Relaxed surfaces of AsFrK2 (Fm-3m)

Miller indices refer to the conventional cell with roughly a = 8.3 Å. A slab's termination, or an adsorbate's site, needn't be the most stable one. Unless it was free, the lattice is the bulk crystal's, which may come from another functional.

A (100) slab (8 As, 8 Fr and 16 K atoms), relaxed in r2SCAN with the first 12 atoms held:
32
Lattice="8.3767 0 0 0 8.3767 0 0 0 33.4535" pbc="T T F"
As 0 0 14.633
Fr 4.188 0 14.633
Fr 0 4.188 14.633
As 4.188 4.188 14.633
K 2.094 2.094 16.727
K 6.283 2.094 16.727
K 2.094 6.283 16.727
K 6.283 6.283 16.727
Fr 0 0 18.821
As 4.188 0 18.821
As 0 4.188 18.821
Fr 4.188 4.188 18.821
K 6.283 2.094 8.883
K 6.283 6.283 8.883
Fr 1.251 0 9.014
Fr 2.937 4.188 9.014
As 4.306 0 10.478
As 8.259 4.188 10.478
K 2.094 2.094 12.404
K 6.283 2.094 12.44
K 2.094 6.283 12.404
K 6.283 6.283 12.44
K 2.094 2.094 21.014
K 6.283 2.094 21.049
K 2.094 6.283 21.014
K 6.283 6.283 21.049
As 0.118 0 22.975
As 4.071 4.188 22.975
Fr 5.44 0 24.439
Fr 7.125 4.188 24.439
K 2.094 2.094 24.57
K 2.094 6.283 24.57

A (100) slab (4 As, 4 Fr and 8 K atoms), relaxed in r2SCAN with the first 8 atoms held:
16
Lattice="5.9232 0 0 0 5.9232 0 0 0 31.3593" pbc="T T F"
K 2.962 0 12.538
K 0 2.962 12.538
Fr 0 0 14.633
As 2.962 2.962 14.633
K 2.962 0 16.727
K 0 2.962 16.727
As 0 0 18.821
Fr 2.962 2.962 18.821
K 2.962 0 8.141
K 0 2.962 8.141
As 0 0 10.323
Fr 2.962 2.962 10.591
K 2.962 0 21.098
K 0 2.962 21.098
As 2.962 2.962 22.665
Fr 0 0 23.954

A (331) slab (14 As, 14 Fr and 28 K atoms), relaxed in r2SCAN with the first 22 atoms held:
56
Lattice="11.8465 0 0 2.9616 12.9094 0 0 0 30.1523" pbc="T T F"
K 2.962 11.551 12.674
K 8.885 11.551 12.674
As 5.923 9.512 13.154
As 11.846 9.512 13.154
K 2.962 7.474 13.635
K 8.885 7.474 13.635
Fr 5.923 5.436 14.115
Fr 11.846 5.436 14.115
K 2.962 3.397 14.596
K 8.885 3.397 14.596
As 5.923 1.359 15.076
As 11.846 1.359 15.076
K 5.923 12.23 15.557
K 11.846 12.23 15.557
Fr 2.962 10.192 16.037
Fr 8.885 10.192 16.037
K 5.923 8.153 16.517
K 11.846 8.153 16.517
As 2.962 6.115 16.998
As 8.885 6.115 16.998
K 5.923 4.077 17.478
K 11.846 4.077 17.478
K 5.872 12.134 7.982
K 11.739 12.481 8.043
Fr 6.45 3.711 8.363
K 10.46 3.262 8.842
K 2.647 2.713 9.018
As 5.765 0.259 9.377
As 11.873 0.288 9.398
Fr 2.703 9.387 9.916
Fr 8.916 9.266 9.986
K 11.87 6.629 10.81
K 5.813 6.85 10.89
As 8.827 4.877 11.272
As 2.98 4.898 11.404
Fr 2.959 0.241 11.838
Fr 8.845 0.564 11.756
K 11.971 2.636 11.941
K 5.804 2.675 11.851
K 5.798 0.082 18.211
K 0.12 0.042 18.301
Fr 2.964 2.477 18.315
Fr 8.925 2.153 18.396
As 5.904 10.729 18.748
As 11.904 10.751 18.88
K 3.072 8.777 19.263
K 8.862 8.998 19.343
Fr 6.181 6.241 20.237
Fr 11.816 6.361 20.167
As 5.897 2.43 20.755
As 12.004 2.458 20.775
K 3.276 0.005 21.134
K 10.271 12.365 21.31
Fr 14.281 11.916 21.79
K 8.992 3.146 22.109
K 3.012 3.493 22.17

A (111) slab (6 As, 6 Fr and 12 K atoms), relaxed in r2SCAN with the first 10 atoms held:
24
Lattice="5.9232 0 0 0 10.2594 0 0 0 31.2089" pbc="T T F"
Fr 2.962 1.71 13.186
Fr 0 6.84 13.186
K 0 0 14.395
K 2.962 5.13 14.395
As 0 3.42 15.604
As 2.962 8.549 15.604
K 2.962 1.71 16.814
K 0 6.84 16.814
Fr 0 0 18.023
Fr 2.962 5.13 18.023
Fr 0 3.769 8.52
K 0 7.554 9.379
K 2.962 1.291 9.573
As 2.962 5.069 10.724
As 0 0.177 10.916
K 2.962 8.482 11.682
K 0 3.442 12.058
K 0 3.397 19.151
K 2.962 8.617 19.527
As 0 6.663 20.292
As 2.962 1.771 20.484
K 2.962 5.549 21.635
K 0 9.545 21.83
Fr 0 3.07 22.689

A (210) slab (14 As, 14 Fr and 28 K atoms), relaxed in r2SCAN with the first 20 atoms held:
56
Lattice="10.2594 0 0 -3.4198 15.2938 0 0 0 29.8117" pbc="T T F"
As 6.84 1.529 13.033
Fr 8.549 5.353 13.033
As 0 9.176 13.033
Fr 1.71 13 13.033
K 3.42 0.765 13.969
K 5.13 4.588 13.969
K 6.84 8.412 13.969
K -1.71 12.235 13.969
Fr 0 0 14.906
As 1.71 3.823 14.906
Fr 3.42 7.647 14.906
As 5.13 11.47 14.906
K 8.549 3.059 15.842
K 0 6.882 15.842
K 1.71 10.706 15.842
K 3.42 14.529 15.842
Fr 5.13 2.294 16.779
As 6.84 6.118 16.779
Fr -1.71 9.941 16.779
As 0 13.764 16.779
Fr 3.425 13.669 6.545
K 7.325 5.745 8.019
Fr 0.419 1.057 8.37
K 4.079 9.243 8.465
K 2.799 5.129 8.628
As -0.275 4.524 9.528
As 3.179 12.261 9.574
Fr -0.932 8.139 9.838
K -0.07 12.026 9.884
K 4.756 0.262 10.436
K 6.835 3.505 10.505
As 5.159 6.818 10.58
Fr 6.489 11.091 11.145
As -1.72 14.506 11.403
K 5.056 14.408 11.487
K 3.038 9.721 11.857
K 0.483 2.364 12.012
K 1.921 5.856 11.968
K 1.499 1.791 17.844
K 2.937 5.283 17.799
K 7.221 13.22 17.955
K 5.204 8.533 18.324
As 1.72 8.434 18.409
Fr 3.771 11.85 18.667
As 8.52 0.829 19.232
K 6.844 4.142 19.307
K -1.336 7.385 19.376
K 0.07 10.914 19.927
Fr 0.932 14.802 19.974
As 7.081 10.68 20.238
As 3.695 3.123 20.283
K 0.62 2.518 21.183
K 6.18 13.698 21.347
Fr 3.001 6.59 21.441
K 6.354 1.902 21.792
Fr 6.835 9.271 23.267
